Relaxed structures from a DFT study of these cases:
- (cyclopentadienyl)tris(dimethylamido)hafnium adsorbed on a full inhibitor layer of methanesulfonic acid (bound by MeSO3H + NH2* → CH3SO3* + NH3; 3.4 per nm²) on amorphous Si3N4 with 4.3 NH2 and 4.3 NH per nm²
- the reaction N-H* + HfCp(NMe2)3 → N-Hf(C5H5)(NMe2)2* + HNMe2 (HfCp(NMe2)3 = (cyclopentadienyl)tris(dimethylamido)hafnium) at a full inhibitor layer of methanesulfonic acid (bound by MeSO3H + NH2* → CH3SO3* + NH3; 3.4 per nm²) on amorphous Si3N4 with 4.3 NH2 and 4.3 NH per nm²
- the reaction [CH3O3S]* + HfCp(NMe2)3 → NMe2* + [CH3O3S]Hf(C5H5)(NMe2)2 (HfCp(NMe2)3 = (cyclopentadienyl)tris(dimethylamido)hafnium) at a full inhibitor layer of methanesulfonic acid (bound by MeSO3H + NH2* → CH3SO3* + NH3; 3.4 per nm²) on amorphous Si3N4 with 4.3 NH2 and 4.3 NH per nm²
- (cyclopentadienyl)tris(dimethylamido)hafnium adsorbed on a full inhibitor layer of methanesulfonic acid (bound by MeSO3H + NH2* → CH3SO3* + NH3; 3.4 per nm²), less one molecule per cell, on amorphous Si3N4 with 4.3 NH2 and 4.3 NH per nm²
- the reaction [CH3O3S]* + HfCp(NMe2)3 → NMe2* + [CH3O3S]Hf(C5H5)(NMe2)2 (HfCp(NMe2)3 = (cyclopentadienyl)tris(dimethylamido)hafnium) at a full inhibitor layer of methanesulfonic acid (bound by MeSO3H + NH2* → CH3SO3* + NH3; 3.4 per nm²), less one molecule per cell, on amorphous Si3N4 with 4.3 NH2 and 4.3 NH per nm²
- the reaction N-H* + HfCp(NMe2)3 → N-Hf(C5H5)(NMe2)2* + HNMe2 (HfCp(NMe2)3 = (cyclopentadienyl)tris(dimethylamido)hafnium) at a full inhibitor layer of methanesulfonic acid (bound by MeSO3H + NH2* → CH3SO3* + NH3; 3.4 per nm²), less one molecule per cell, on amorphous Si3N4 with 4.3 NH2 and 4.3 NH per nm²

They can include metastable forms and reference structures, such as a clean host or a free molecule. Learned potentials proposed many of the starting structures, and made any amorphous part.

A slab (C15H55HfN45O12S4Si31), relaxed in r2SCAN+rVV10 with the first 39 atoms held:
163
Lattice="10.7284 0 0 0.5929 10.8538 0 0 0 30" pbc="T T F"
H 2.188 4.547 6
H 5.754 2.33 6.18
H 10.494 4.261 6.169
H 3.997 7.335 6.398
H 6.981 8.052 6.418
H 3.483 2.948 6.589
H 6.258 10.457 6.727
H 5.228 4.859 6.786
Si 1.007 4.577 6.898
H 1.956 8.568 7.009
H 10.335 1.802 7.178
N 3.734 6.919 7.282
Si 5.192 1.868 7.478
N 3.711 2.662 7.536
N 8.811 6.255 7.483
H 2.967 10.382 7.474
N 5.474 0.144 7.553
H 8.732 0.884 7.606
H 11.187 8.916 7.608
N 0.959 6.191 7.706
Si 7.428 7.49 7.714
N 8.138 0.096 7.828
Si 4.791 5.75 7.882
Si 2.231 7.385 7.867
N 10.335 8.554 8.019
N 1.193 3.546 8.275
Si 10.277 6.88 8.401
N 3.258 10.443 8.433
Si 10.619 2.415 8.501
N 6.178 6.616 8.522
Si 6.697 0.455 8.707
N 6.376 2.136 8.839
Si 2.889 3.427 8.774
Si 9.291 9.658 8.783
Si 8.696 4.95 8.914
N 7.897 8.588 8.904
N 9.094 3.269 8.985
N 3.942 4.813 9.137
N 2.371 7.853 9.543
Si 2.258 0.796 9.615
N 0.536 1.137 9.558
Si 3.481 9.261 9.638
Si 7.495 3.036 9.829
N 9.803 5.954 9.784
N 7.27 4.743 9.879
N 3.072 2.269 10.002
N 4.979 8.642 10.033
Si 6.637 8.921 10.038
Si 6.423 6.2 10.212
N 9.641 10.505 10.314
N 7.107 10.533 10.355
Si 3.939 5.085 10.83
N 3.413 10.563 10.808
Si 10.517 0.26 10.892
Si 1.966 7.067 11.103
N 7.048 7.588 11.081
N 5.014 6.287 11.232
N 2.314 5.336 11.295
N 7.765 2.479 11.45
Si 10.036 5.751 11.449
Si 8.43 10.301 11.523
Si 3.658 2.45 11.622
N 4.657 3.789 11.641
Si 4.694 7.935 11.641
N 0.959 9.686 11.619
N 11.111 7.053 11.733
N 10.533 4.119 11.829
N 3.03 7.99 12.137
N 4.744 1.249 12.174
N 10.473 1.365 12.255
Si 9.42 2.786 12.304
Si 1.448 4.236 12.336
Si 4.367 10.697 12.258
Si 6.446 1.717 12.448
Si 10.652 8.56 12.438
N 8.972 8.839 12.377
N 8.719 6.005 12.501
Si 7.943 7.487 12.495
N 2.214 2.699 12.582
H 4.9 4.103 12.578
N 5.259 9.269 12.617
Si 2.131 9.347 12.85
N 7.327 0.336 12.877
Si 1.267 1.377 13.185
H 8.585 5.329 13.251
N 2.924 10.83 13.312
H 5.511 9.128 13.587
H 7.701 0.154 13.799
O 6.266 2.745 13.778
N 9.009 3.279 13.887
O 1.342 4.939 13.892
O 6.985 7.524 13.876
N 0.872 8.761 13.877
O 3.769 5.137 14.227
H 9.765 3.703 14.412
H 8.512 2.644 14.495
H 1.041 8.008 14.535
O 0.841 1.807 14.744
S 2.503 5.351 14.877
O 9.54 0.472 15.209
O 4.364 2.07 15.204
S 5.776 2.318 15.218
O 2.211 6.663 15.38
S 7.36 7.304 15.403
H 9.017 8.986 15.387
O 8.368 6.287 15.497
H 7.36 9.652 15.552
O 6.636 1.258 15.678
H 5.535 4.601 15.69
S 10.609 1.188 15.843
H 2.552 3.219 15.847
C 8.041 8.857 15.855
H 1.796 10.123 15.941
H 7.196 4.012 16.013
C 6.134 3.789 16.098
O 6.109 7.114 16.071
C 2.295 4.214 16.198
H 1.265 4.266 16.544
C 0.946 0.053 16.65
O 10.29 2.276 16.72
H 5.63 10.697 16.841
H 4.252 8.399 16.928
H 8.109 8.851 16.945
H 1.832 0.577 17.003
H 2.983 4.539 16.979
H 5.866 3.588 17.135
H 0.977 10.496 17.488
C 4.935 10.398 17.611
C 4.207 9.19 17.661
H 8.269 0.008 17.764
H 4.459 6.59 18.151
H 6.8 0.785 18.341
H 5.696 5.397 18.535
C 7.617 0.131 18.643
H 9.529 8.699 18.703
C 4.01 0.304 18.758
C 3.421 9.201 18.841
H 4.415 1.271 19.025
C 4.996 6.122 18.975
N 7.718 9.717 19.142
H 2.766 8.407 19.172
H 8.211 0.657 19.407
C 8.829 8.87 19.538
C 3.663 10.418 19.52
H 4.276 5.552 19.586
Hf 5.815 9.143 19.654
N 5.701 7.097 19.777
H 8.483 7.892 19.876
H 9.413 9.325 20.353
H 7.165 5.722 20.461
H 3.228 10.723 20.46
C 6.404 6.414 20.853
H 5.708 5.816 21.463
H 6.898 7.127 21.514
N 5.923 9.585 21.642
H 7.592 10.847 21.621
H 4.223 8.409 22.027
C 6.803 10.522 22.301
C 4.877 9.126 22.532
H 5.673 0.564 22.652
H 4.25 9.954 22.9
H 7.279 10.071 23.185
H 5.296 8.621 23.416

A slab (C15H55HfN45O12S4Si31), relaxed in r2SCAN+rVV10 with the first 39 atoms held:
163
Lattice="10.7284 0 0 0.5929 10.8538 0 0 0 30" pbc="T T F"
H 2.188 4.547 6
H 5.754 2.33 6.18
H 10.494 4.261 6.169
H 3.997 7.335 6.398
H 6.981 8.052 6.418
H 3.483 2.948 6.589
H 6.258 10.457 6.727
H 5.228 4.859 6.786
Si 1.007 4.577 6.898
H 1.956 8.568 7.009
H 10.335 1.802 7.178
N 3.734 6.919 7.282
Si 5.192 1.868 7.478
N 3.711 2.662 7.536
N 8.811 6.255 7.483
H 2.967 10.382 7.474
N 5.474 0.144 7.553
H 8.732 0.884 7.606
H 11.187 8.916 7.608
N 0.959 6.191 7.706
Si 7.428 7.49 7.714
N 8.138 0.096 7.828
Si 4.791 5.75 7.882
Si 2.231 7.385 7.867
N 10.335 8.554 8.019
N 1.193 3.546 8.275
Si 10.277 6.88 8.401
N 3.258 10.443 8.433
Si 10.619 2.415 8.501
N 6.178 6.616 8.522
Si 6.697 0.455 8.707
N 6.376 2.136 8.839
Si 2.889 3.427 8.774
Si 9.291 9.658 8.783
Si 8.696 4.95 8.914
N 7.897 8.588 8.904
N 9.094 3.269 8.985
N 3.942 4.813 9.137
N 2.371 7.853 9.543
Si 2.262 0.796 9.614
N 0.541 1.138 9.556
Si 3.481 9.261 9.638
Si 7.493 3.036 9.831
N 9.8 5.956 9.785
N 7.27 4.744 9.881
N 3.079 2.267 9.999
N 4.98 8.643 10.032
Si 6.638 8.923 10.039
Si 6.424 6.202 10.214
N 9.643 10.511 10.31
N 7.109 10.534 10.353
Si 3.941 5.084 10.83
N 3.415 10.563 10.809
Si 10.519 0.261 10.887
Si 1.968 7.065 11.101
N 7.043 7.592 11.089
N 5.014 6.287 11.233
N 2.315 5.334 11.294
Si 10.032 5.752 11.449
N 7.759 2.477 11.453
Si 8.434 10.307 11.52
Si 3.665 2.449 11.618
N 4.661 3.789 11.643
Si 4.698 7.935 11.641
N 0.961 9.688 11.616
N 11.112 7.051 11.731
N 10.527 4.118 11.824
N 3.032 7.99 12.135
N 4.745 1.248 12.176
N 10.474 1.366 12.249
Si 9.415 2.784 12.303
Si 1.444 4.232 12.326
Si 4.369 10.697 12.261
Si 10.656 8.56 12.43
N 8.979 8.843 12.365
Si 6.446 1.716 12.462
N 8.717 6.013 12.505
Si 7.945 7.498 12.502
N 2.217 2.699 12.57
H 4.902 4.103 12.581
N 5.257 9.27 12.622
Si 2.133 9.346 12.845
N 7.338 0.339 12.878
Si 1.269 1.38 13.169
H 8.583 5.341 13.259
N 2.92 10.832 13.312
H 5.519 9.13 13.589
H 7.656 0.109 13.809
O 6.258 2.723 13.805
N 9.007 3.273 13.885
O 1.328 4.917 13.887
O 7.022 7.578 13.906
N 0.878 8.75 13.872
O 3.75 5.167 14.245
H 9.756 3.706 14.41
H 8.498 2.649 14.496
H 1.055 7.978 14.506
O 0.844 1.84 14.722
S 2.472 5.332 14.889
O 9.616 0.406 15.203
O 4.41 1.96 15.258
S 5.811 2.274 15.258
H 9.15 8.891 15.261
O 8.328 6.178 15.449
O 2.133 6.627 15.408
S 7.419 7.29 15.42
O 6.728 1.262 15.708
H 5.483 4.553 15.679
S 10.633 1.203 15.819
H 2.691 3.211 15.846
H 7.593 9.609 15.803
C 8.268 8.757 15.886
H 7.159 4.032 16.033
H 1.954 10.235 15.967
C 6.105 3.774 16.117
O 6.18 7.204 16.127
C 2.291 4.163 16.184
H 1.238 4.082 16.442
C 1.04 0.157 16.661
O 10.249 2.29 16.671
H 8.573 8.611 16.923
H 1.884 0.755 17
H 2.857 4.558 17.028
H 0.91 8.102 17.063
H 3.686 8.192 17.133
H 5.831 3.592 17.156
H 10.426 5.738 17.195
H 1.092 10.58 17.5
H 4.593 5.93 17.596
C 11.029 7.762 17.886
C 10.41 6.494 17.966
C 3.587 8.28 18.224
H 2.819 9.024 18.446
H 10.814 3.861 18.626
H 4.542 8.673 18.604
C 4.359 6.071 18.66
H 1.456 2.775 18.833
N 3.266 7.008 18.842
H 4.117 5.103 19.104
H 5.284 6.44 19.128
C 10.741 8.462 19.082
C 9.732 6.413 19.206
C 0.787 3.474 19.36
H 11.086 9.449 19.358
H 9.172 5.563 19.568
Hf 1.511 6.563 19.77
C 9.936 7.627 19.897
N 1.531 4.53 20.007
H 0.219 2.874 20.089
H 3.155 3.274 20.533
H 9.563 7.875 20.879
C 2.43 3.96 20.999
H 3.737 8.229 21.265
H 2.989 4.742 21.517
N 1.957 7.204 21.657
H 1.878 3.378 21.752
C 3.053 8.038 22.093
H 10.976 6.244 22.421
H 2.704 9.008 22.482
C 1.053 6.909 22.748
H 3.623 7.559 22.904
H 0.59 7.818 23.166
H 1.575 6.403 23.574

A slab (C15H55HfN45O12S4Si31), relaxed in r2SCAN+rVV10 with the first 39 atoms held:
163
Lattice="10.7284 0 0 0.5929 10.8538 0 0 0 30" pbc="T T F"
H 2.188 4.547 6
H 5.754 2.33 6.18
H 10.494 4.261 6.169
H 3.997 7.335 6.398
H 6.981 8.052 6.418
H 3.483 2.948 6.589
H 6.258 10.457 6.727
H 5.228 4.859 6.786
Si 1.007 4.577 6.898
H 1.956 8.568 7.009
H 10.335 1.802 7.178
N 3.734 6.919 7.282
Si 5.192 1.868 7.478
N 3.711 2.662 7.536
N 8.811 6.255 7.483
H 2.967 10.382 7.474
N 5.474 0.144 7.553
H 8.732 0.884 7.606
H 11.187 8.916 7.608
N 0.959 6.191 7.706
Si 7.428 7.49 7.714
N 8.138 0.096 7.828
Si 4.791 5.75 7.882
Si 2.231 7.385 7.867
N 10.335 8.554 8.019
N 1.193 3.546 8.275
Si 10.277 6.88 8.401
N 3.258 10.443 8.433
Si 10.619 2.415 8.501
N 6.178 6.616 8.522
Si 6.697 0.455 8.707
N 6.376 2.136 8.839
Si 2.889 3.427 8.774
Si 9.291 9.658 8.783
Si 8.696 4.95 8.914
N 7.897 8.588 8.904
N 9.094 3.269 8.985
N 3.942 4.813 9.137
N 2.371 7.853 9.543
Si 2.259 0.796 9.614
N 0.537 1.137 9.558
Si 3.481 9.261 9.638
Si 7.495 3.036 9.829
N 9.803 5.954 9.785
N 7.27 4.743 9.879
N 3.075 2.268 10.001
N 4.979 8.642 10.032
Si 6.637 8.921 10.038
Si 6.422 6.2 10.211
N 9.641 10.508 10.313
N 7.107 10.533 10.353
Si 3.938 5.085 10.83
N 3.415 10.563 10.807
Si 10.518 0.261 10.891
Si 1.966 7.067 11.102
N 7.047 7.588 11.08
N 5.013 6.287 11.232
N 2.313 5.335 11.294
Si 10.036 5.751 11.449
N 7.765 2.478 11.451
Si 8.43 10.304 11.522
Si 3.659 2.45 11.621
N 4.657 3.789 11.642
Si 4.694 7.935 11.64
N 0.96 9.685 11.614
N 11.111 7.053 11.734
N 10.531 4.118 11.83
N 3.029 7.99 12.137
N 4.745 1.249 12.174
N 10.475 1.363 12.257
Si 9.42 2.783 12.307
Si 1.448 4.235 12.335
Si 4.368 10.697 12.257
Si 6.446 1.718 12.45
Si 10.652 8.561 12.433
N 8.972 8.841 12.371
N 8.719 6.007 12.502
Si 7.944 7.49 12.493
N 2.214 2.698 12.58
H 4.899 4.104 12.579
N 5.259 9.27 12.616
Si 2.131 9.348 12.848
N 7.329 0.337 12.877
Si 1.27 1.376 13.186
H 8.587 5.338 13.258
N 2.925 10.83 13.311
H 5.511 9.129 13.586
H 7.687 0.141 13.802
O 6.266 2.745 13.779
N 9.012 3.268 13.893
O 1.341 4.935 13.892
O 6.989 7.534 13.874
N 0.87 8.766 13.873
O 3.766 5.153 14.225
H 9.766 3.698 14.415
H 8.529 2.621 14.502
H 1.037 8.016 14.535
O 0.851 1.811 14.744
S 2.498 5.357 14.877
O 9.565 0.471 15.249
O 4.372 2.065 15.212
S 5.784 2.321 15.221
O 2.194 6.667 15.378
S 7.355 7.309 15.4
H 9.022 8.978 15.378
O 8.35 6.279 15.498
H 7.372 9.655 15.574
O 6.65 1.267 15.682
H 5.533 4.604 15.678
S 10.643 1.191 15.862
H 2.581 3.229 15.85
C 8.051 8.852 15.858
H 1.841 10.131 15.943
H 7.197 4.024 16
C 6.136 3.798 16.092
O 6.098 7.132 16.063
C 2.302 4.219 16.197
H 1.268 4.251 16.536
C 1 0.063 16.653
O 10.337 2.281 16.742
H 8.137 8.833 16.945
H 5.68 10.746 16.922
H 1.891 0.592 16.986
H 2.976 4.56 16.983
H 4.33 8.433 16.986
H 5.872 3.605 17.131
H 1.05 10.508 17.504
H 8.277 0.014 17.74
C 4.272 9.217 17.726
C 4.986 10.435 17.688
H 4.587 6.615 18.192
H 6.849 0.802 18.398
H 5.861 5.459 18.559
C 7.673 0.136 18.651
H 9.565 8.684 18.65
C 4.05 0.326 18.841
C 3.484 9.208 18.904
C 5.131 6.146 19.009
H 4.442 1.295 19.118
H 2.839 8.403 19.227
N 7.784 9.722 19.163
H 8.309 0.648 19.389
C 8.904 8.867 19.514
H 4.427 5.535 19.597
C 3.711 10.421 19.594
Hf 5.886 9.172 19.715
N 5.794 7.126 19.844
H 8.564 7.895 19.875
H 9.528 9.322 20.298
H 7.268 5.767 20.535
H 3.269 10.713 20.535
C 6.489 6.441 20.923
H 5.795 5.823 21.512
H 6.962 7.154 21.601
N 6.037 9.626 21.698
H 7.795 10.762 21.652
H 4.266 8.569 22.118
C 7.01 10.471 22.352
C 4.993 9.219 22.614
H 5.962 0.536 22.755
H 4.447 10.08 23.03
H 7.483 9.954 23.201
H 5.404 8.657 23.466

A slab (C4H32N42O12S4Si31), relaxed in r2SCAN+rVV10 with the first 39 atoms held:
125
Lattice="10.7284 0 0 0.5929 10.8538 0 0 0 25" pbc="T T F"
H 2.188 4.547 6
H 5.754 2.33 6.18
H 10.494 4.261 6.169
H 3.997 7.335 6.398
H 6.981 8.052 6.418
H 3.483 2.948 6.589
H 6.258 10.457 6.727
H 5.228 4.859 6.786
Si 1.007 4.577 6.898
H 1.956 8.568 7.009
H 10.335 1.802 7.179
N 3.734 6.919 7.282
Si 5.192 1.868 7.478
N 3.711 2.662 7.536
N 8.811 6.255 7.483
H 2.967 10.382 7.474
N 5.474 0.144 7.553
H 8.732 0.884 7.606
H 11.187 8.916 7.608
N 0.959 6.191 7.706
Si 7.428 7.49 7.714
N 8.138 0.096 7.828
Si 4.791 5.75 7.882
Si 2.231 7.385 7.867
N 10.335 8.554 8.019
N 1.193 3.546 8.275
Si 10.277 6.88 8.401
N 3.258 10.443 8.433
Si 10.619 2.415 8.501
N 6.178 6.616 8.522
Si 6.697 0.455 8.707
N 6.376 2.136 8.839
Si 2.889 3.427 8.774
Si 9.291 9.658 8.783
Si 8.696 4.95 8.914
N 7.897 8.588 8.904
N 9.094 3.269 8.985
N 3.942 4.813 9.137
N 2.371 7.853 9.543
Si 2.264 0.8 9.616
N 0.543 1.146 9.562
Si 3.477 9.262 9.639
Si 7.486 3.037 9.839
N 9.801 5.959 9.787
N 7.273 4.746 9.888
N 3.078 2.274 10.01
N 4.975 8.639 10.019
Si 6.628 8.925 10.027
Si 6.417 6.202 10.21
N 7.109 10.534 10.339
N 9.65 10.516 10.3
Si 3.941 5.083 10.832
N 3.415 10.566 10.81
Si 10.52 0.269 10.891
Si 1.975 7.074 11.105
N 7.022 7.598 11.085
N 5.01 6.288 11.23
N 2.319 5.343 11.294
N 7.742 2.483 11.474
Si 10.044 5.761 11.452
Si 8.442 10.289 11.492
Si 3.661 2.457 11.634
Si 4.713 7.94 11.639
N 0.961 9.693 11.612
N 4.659 3.796 11.668
N 0.392 7.061 11.738
N 10.541 4.124 11.818
N 3.041 8.005 12.133
N 4.741 1.254 12.196
N 10.466 1.377 12.256
Si 9.413 2.799 12.301
Si 1.45 4.247 12.334
N 8.971 8.824 12.336
Si 4.361 10.705 12.265
Si 10.65 8.569 12.437
Si 6.456 1.674 12.481
N 8.737 6.02 12.521
Si 7.941 7.486 12.486
N 2.212 2.71 12.591
H 4.871 4.12 12.611
N 5.255 9.286 12.609
N 7.386 0.32 12.849
Si 2.131 9.357 12.845
Si 1.257 1.389 13.182
H 8.521 5.263 13.174
N 2.914 10.845 13.315
H 5.701 9.225 13.512
N 8.979 3.379 13.84
O 6.944 7.529 13.845
H 8.116 10.792 13.773
O 1.349 4.976 13.883
N 0.864 8.793 13.872
O 6.288 2.522 13.951
O 3.779 5.147 14.257
H 8.267 2.945 14.4
H 9.713 3.759 14.422
H 0.997 8.06 14.558
O 0.803 1.823 14.739
S 2.503 5.395 14.87
O 5.809 0.448 15.219
S 5.6 1.874 15.227
O 9.413 0.641 15.27
O 4.253 2.344 15.322
O 2.242 6.73 15.336
S 7.274 7.087 15.329
O 7.149 5.661 15.414
H 4.984 7.448 15.696
O 8.499 7.704 15.736
H 1.581 10.071 15.842
S 10.57 1.248 15.853
H 2.346 3.289 15.887
H 5.975 8.925 16.009
C 5.901 7.845 16.132
C 2.214 4.311 16.218
H 6.572 3.687 16.344
H 7.591 2.204 16.433
C 6.58 2.608 16.488
C 0.854 0.006 16.579
H 1.203 4.487 16.581
O 10.383 2.326 16.781
H 1.801 0.457 16.87
H 2.953 4.567 16.976
H 5.972 7.576 17.185
H 6.114 2.33 17.433
H 0.903 10.485 17.445

A slab (C15H55HfN45O12S4Si31), relaxed in r2SCAN+rVV10 with the first 39 atoms held:
163
Lattice="10.7284 0 0 0.5929 10.8538 0 0 0 30" pbc="T T F"
H 2.188 4.547 6
H 5.754 2.33 6.18
H 10.494 4.261 6.169
H 3.997 7.335 6.398
H 6.981 8.052 6.417
H 3.483 2.948 6.589
H 6.258 10.457 6.727
H 5.228 4.859 6.786
Si 1.007 4.577 6.898
H 1.956 8.568 7.009
H 10.335 1.802 7.178
N 3.734 6.919 7.282
Si 5.192 1.868 7.478
N 3.711 2.662 7.536
N 8.811 6.255 7.483
H 2.967 10.382 7.474
N 5.474 0.144 7.553
H 8.732 0.884 7.606
H 11.187 8.916 7.608
N 0.959 6.191 7.706
Si 7.428 7.49 7.714
N 8.138 0.096 7.828
Si 4.791 5.75 7.882
Si 2.231 7.385 7.867
N 10.335 8.554 8.019
N 1.193 3.546 8.275
Si 10.277 6.88 8.401
N 3.258 10.443 8.433
Si 10.619 2.415 8.501
N 6.178 6.616 8.522
Si 6.697 0.455 8.707
N 6.376 2.136 8.839
Si 2.889 3.427 8.774
Si 9.291 9.658 8.783
Si 8.696 4.95 8.914
N 7.897 8.588 8.904
N 9.094 3.269 8.985
N 3.942 4.813 9.137
N 2.371 7.853 9.543
Si 2.259 0.801 9.611
N 0.536 1.136 9.569
Si 3.475 9.268 9.65
Si 7.494 3.034 9.828
N 9.795 5.978 9.784
N 7.271 4.739 9.888
N 3.087 2.268 9.99
Si 6.644 8.911 10.043
N 4.984 8.671 10.055
Si 6.413 6.197 10.208
N 7.121 10.523 10.347
N 9.66 10.485 10.326
Si 3.925 5.103 10.827
N 3.412 10.582 10.813
Si 10.55 0.216 10.91
Si 1.952 7.111 11.136
N 7.083 7.563 11.073
N 4.982 6.326 11.185
N 2.302 5.354 11.314
Si 10.052 5.749 11.431
N 7.766 2.453 11.453
Si 8.446 10.283 11.517
Si 3.691 2.455 11.598
N 4.661 3.808 11.628
N 0.974 9.647 11.641
N 10.508 4.065 11.684
Si 4.662 7.954 11.651
N 11.109 7.051 11.808
N 4.756 1.255 12.185
Si 1.405 4.182 12.227
N 3.02 8.039 12.155
N 10.51 1.344 12.276
Si 9.423 2.742 12.275
Si 4.37 10.695 12.259
Si 6.465 1.69 12.462
N 2.233 2.696 12.536
H 4.998 4.129 12.535
N 8.734 5.971 12.499
Si 7.958 7.464 12.493
N 8.96 8.836 12.45
Si 10.673 8.573 12.581
N 5.288 9.269 12.639
N 7.379 0.341 12.875
Si 2.084 9.361 12.974
Si 1.307 1.379 13.169
N 2.953 10.847 13.339
H 8.856 5.482 13.378
H 5.421 9.132 13.637
O 5.837 5.382 13.676
H 7.787 10.642 13.697
O 6.314 2.687 13.832
O 1.058 4.695 13.83
N 9.025 3.035 13.903
O 7.081 7.457 13.975
N 0.844 8.858 14.032
H 8.265 3.66 14.118
O 2.926 6.172 14.329
H 9.796 3.209 14.532
S 6.604 6.099 14.644
O 0.899 1.91 14.729
S 1.699 5.644 14.84
H 9.202 8.74 14.936
H 9.096 0.102 15.02
O 5.385 0.907 15.233
S 5.744 2.304 15.228
O 7.769 5.448 15.2
O 0.639 6.554 15.226
O 4.724 3.262 15.555
H 4.856 7.328 15.58
H 3.937 9.985 15.584
H 8.041 10.781 15.687
H 2.804 7.628 15.843
C 9.096 10.544 15.836
H 7.986 2.097 15.93
H 2.841 3.967 15.92
C 5.557 6.582 15.941
N 9.261 9.079 15.896
H 3.17 1.555 15.967
O 1.276 10.704 15.988
H 7.185 8.771 16.137
S 0.857 1.27 16.15
C 2.039 4.636 16.213
H 5.024 5.665 16.19
C 7.092 2.569 16.326
H 7.253 3.64 16.42
H 1.129 4.117 16.502
H 9.679 5.716 16.471
C 3.94 9.364 16.469
Hf 0.677 8.484 16.596
C 8.119 8.521 16.643
H 8.226 7.445 16.736
C 3.05 8.254 16.702
H 8.835 0.118 16.78
C 2.466 1.549 16.794
H 6.114 6.957 16.791
O 10.603 2.011 16.885
H 2.36 5.308 17.01
H 6.793 2.128 17.276
H 2.476 2.485 17.338
H 2.697 0.713 17.445
C 9.953 5.767 17.519
H 8.086 8.967 17.632
C 4.747 9.516 17.58
H 5.482 10.298 17.722
H 10.396 4.801 17.809
N 10.835 6.883 17.816
C 3.443 7.689 17.972
H 9.022 5.847 18.106
N 11.162 9.557 18.348
H 3.01 6.82 18.446
H 2.41 10.254 18.391
C 4.433 8.485 18.514
C 1.474 10.377 18.93
H 0.614 0.592 18.976
H 9.372 8.683 19.021
C 0.46 6.764 19.223
H 9.447 10.447 19.226
C 10.036 9.514 19.254
H 0.997 5.817 19.397
H 1.1 7.58 19.547
H 4.877 8.365 19.494
H 10.298 6.732 19.869
H 1.676 10.055 19.963
H 10.365 9.384 20.295

A slab (C13H48HfN44O12S4Si31), relaxed in r2SCAN+rVV10 with the first 39 atoms held:
153
Lattice="10.7284 0 0 0.5929 10.8538 0 0 0 30" pbc="T T F"
H 2.188 4.547 6
H 5.754 2.33 6.18
H 10.494 4.261 6.169
H 3.997 7.335 6.398
H 6.981 8.052 6.417
H 3.483 2.948 6.589
H 6.258 10.457 6.727
H 5.228 4.859 6.786
Si 1.007 4.577 6.898
H 1.956 8.568 7.009
H 10.335 1.802 7.178
N 3.734 6.919 7.282
Si 5.192 1.868 7.478
N 3.711 2.662 7.536
N 8.811 6.255 7.483
H 2.967 10.382 7.474
N 5.474 0.144 7.553
H 8.732 0.884 7.606
H 11.187 8.916 7.608
N 0.959 6.191 7.706
Si 7.428 7.49 7.714
N 8.138 0.096 7.828
Si 4.791 5.75 7.882
Si 2.231 7.385 7.867
N 10.335 8.554 8.019
N 1.193 3.546 8.275
Si 10.277 6.88 8.401
N 3.258 10.443 8.433
Si 10.619 2.415 8.501
N 6.178 6.616 8.522
Si 6.697 0.455 8.707
N 6.376 2.136 8.839
Si 2.889 3.427 8.774
Si 9.291 9.658 8.783
Si 8.696 4.95 8.914
N 7.897 8.588 8.904
N 9.094 3.269 8.985
N 3.942 4.813 9.137
N 2.371 7.853 9.543
Si 2.26 0.8 9.614
N 0.537 1.132 9.556
Si 3.476 9.266 9.648
Si 7.489 3.034 9.836
N 9.805 5.965 9.777
N 7.27 4.74 9.884
N 3.073 2.274 10.004
Si 6.641 8.913 10.037
N 4.982 8.666 10.05
Si 6.418 6.2 10.209
N 7.118 10.523 10.346
N 9.652 10.492 10.318
Si 3.939 5.101 10.832
N 3.406 10.576 10.819
Si 10.538 0.234 10.893
Si 1.965 7.103 11.125
N 7.073 7.572 11.067
N 4.999 6.318 11.208
N 2.322 5.366 11.331
Si 10.06 5.747 11.425
N 7.757 2.458 11.466
Si 8.445 10.266 11.512
Si 3.692 2.471 11.61
N 4.681 3.809 11.626
N 0.956 9.661 11.622
N 10.539 4.084 11.733
Si 4.685 7.955 11.653
N 0.386 7.057 11.772
N 3.03 8.043 12.136
N 4.752 1.256 12.173
N 10.516 1.364 12.25
Si 9.425 2.761 12.278
Si 1.423 4.245 12.304
Si 4.373 10.704 12.266
N 8.956 8.811 12.424
Si 6.468 1.665 12.48
H 5.025 4.134 12.531
N 8.733 5.959 12.468
Si 7.946 7.44 12.491
Si 10.659 8.559 12.535
N 2.252 2.748 12.582
N 5.28 9.278 12.644
N 7.402 0.322 12.873
Si 2.103 9.372 12.894
Si 1.299 1.418 13.146
N 2.332 0.013 13.335
H 8.805 5.432 13.332
H 5.464 9.148 13.634
H 7.829 10.624 13.703
O 6.279 2.557 13.914
N 9.013 3.068 13.891
O 1.056 4.894 13.876
O 5.782 5.207 13.852
O 6.978 7.333 13.89
N 0.895 8.785 13.959
H 8.131 3.509 14.093
O 3.088 6.121 14.385
H 9.721 3.461 14.494
O 0.888 2.022 14.686
S 6.65 5.989 14.675
S 1.893 5.604 14.97
O 5.465 0.561 15.089
O 7.886 5.386 15.112
S 5.809 1.947 15.284
H 8.862 10.008 15.327
H 7.661 8.721 15.366
H 2.772 3.541 15.549
H 2.949 8.012 15.476
O 10.632 0.054 15.619
O 0.988 6.508 15.678
H 8.055 1.494 15.779
O 4.814 2.823 15.832
H 4.888 7.051 15.777
C 8.443 9.21 15.948
S 0.483 1.34 16.012
H 2.714 0.706 16.071
C 2.267 4.33 16.096
C 5.801 6.545 16.074
Hf 0.719 8.785 16.135
H 4.574 9.962 16.085
C 7.257 2.045 16.27
H 7.541 3.09 16.382
N 9.499 8.315 16.372
C 3.126 8.304 16.512
H 1.337 4.006 16.56
H 5.563 5.634 16.624
O 10.376 2.232 16.746
H 6.438 7.195 16.664
C 2.014 1.086 16.811
H 2.948 4.762 16.827
C 4.213 9.207 16.769
H 7.942 9.685 16.806
H 8.551 6.526 17.018
H 7.002 1.602 17.231
H 2.35 2.037 17.212
C 9.114 7.378 17.409
H 1.851 0.353 17.597
C 3.141 7.351 17.601
H 2.425 6.561 17.772
H 10.006 6.974 17.9
H 9.424 10.272 17.864
C 4.804 8.865 17.973
N 0.69 9.58 18.11
H 8.517 7.874 18.187
H 5.636 9.375 18.441
C 4.133 7.723 18.492
C 10.214 10.232 18.608
H 2.673 9.436 18.828
H 9.83 0.415 18.918
C 1.682 9.72 19.157
H 4.318 7.266 19.455
H 9.816 9.718 19.497
H 1.725 10.759 19.533
H 1.43 9.1 20.032
